Relaxed crystal structures

Al2BiAs (P-4m2), relaxed in r2SCAN+rVV10:
{"group": "P-4m2", "cell": {"a": 4.233, "c": 6.014}, "sites": [["Al", "2g", 0, 0.5, 0.2753], ["Bi", "1a", 0, 0, 0], ["As", "1c", 0.5, 0.5, 0.5]]}
